V8Hg (I4/mmm)

This crystal was modelled from V8Au (I4/mmm; itself a constructed crystal) by replacing Au by Hg.

How was it computed?
Structure relaxed by r2SCAN in the program VASP. Relaxed separately: PBEsol (VASP) and the machine-learned potential PET-MAD-S 1.6.

Computing times, on virtual CPUs of a shared Intel Xeon server
Method | k-points | One run
r2SCAN (VASP) | 11×11×11 | not given
r2SCAN (GPAW) | 11×11×11 | 25 min on 8 CPUs
PBEsol (VASP) | 11×11×11 | not given
SCAN+rVV10 (VASP) | 11×11×11 | not given
PET-MAD-S 1.6 | n/a | under 1 s on 1 CPU
PBEsol+DMFT (w2dynamics) | 12×12×12 | not given
One run is the wall time to compute the 9-atom cell from scratch, at fixed geometry with those k-points, plus any analysis of its bands, orbitals and charges, which differs between methods. DMFT's k-points and times are for primitive cells, which can have fewer atoms, and one run covers its bands and all the iterations of its loop.

The density of states is a broadened average over interpolated bands, and can be 20% or more from the value at the Fermi level itself.

Where are the atoms?
The crystal is tetragonal (I4/mmm). Its primitive cell in fractional coordinates:
a, b, c = 3.114, 6.564, 6.564 Å; α, β, γ = 93.23°, 103.72°, 76.28°
V 0.6772 0 0.3545
V 0.3228 0 0.6455
V 0.3228 0.3545 0
V 0.6772 0.6455 0
V 0.6623 0.3377 0.6623
V 0.3377 0.6623 0.3377
V 0 0.6623 0.6623
V 0 0.3377 0.3377
Hg 0 0 0

What does the calculation predict?
Property | r2SCAN | PBEsol | PET-MAD-S 1.6
Formation energy (eV/atom) | 0.060 | 0.051 | 0.054
Volume per atom (Å³) | 14.07 | 13.72 | 14.13
Bulk modulus (GPa) | n/a | n/a | 157
Density of states at E_F (states/eV per atom) | 1.12 | 1.19 | n/a

It has no band gap in r2SCAN, and the states at the Fermi level are mainly V d. Dynamical mean-field theory (PBEsol+DMFT in w2dynamics; U = 4.9 eV and J = 0.64 eV on V d) describes the paramagnet at 600 K. Such results depend on U and J. The paramagnet is a Fermi liquid. It has a mass enhancement of 1.3 and no large unscreened d moment.

What is known of its stability?
At 0 K, PET-MAD-S 1.6 finds no imaginary vibration in a supercell of 18 atoms. In r2SCAN it is unstable against its elements.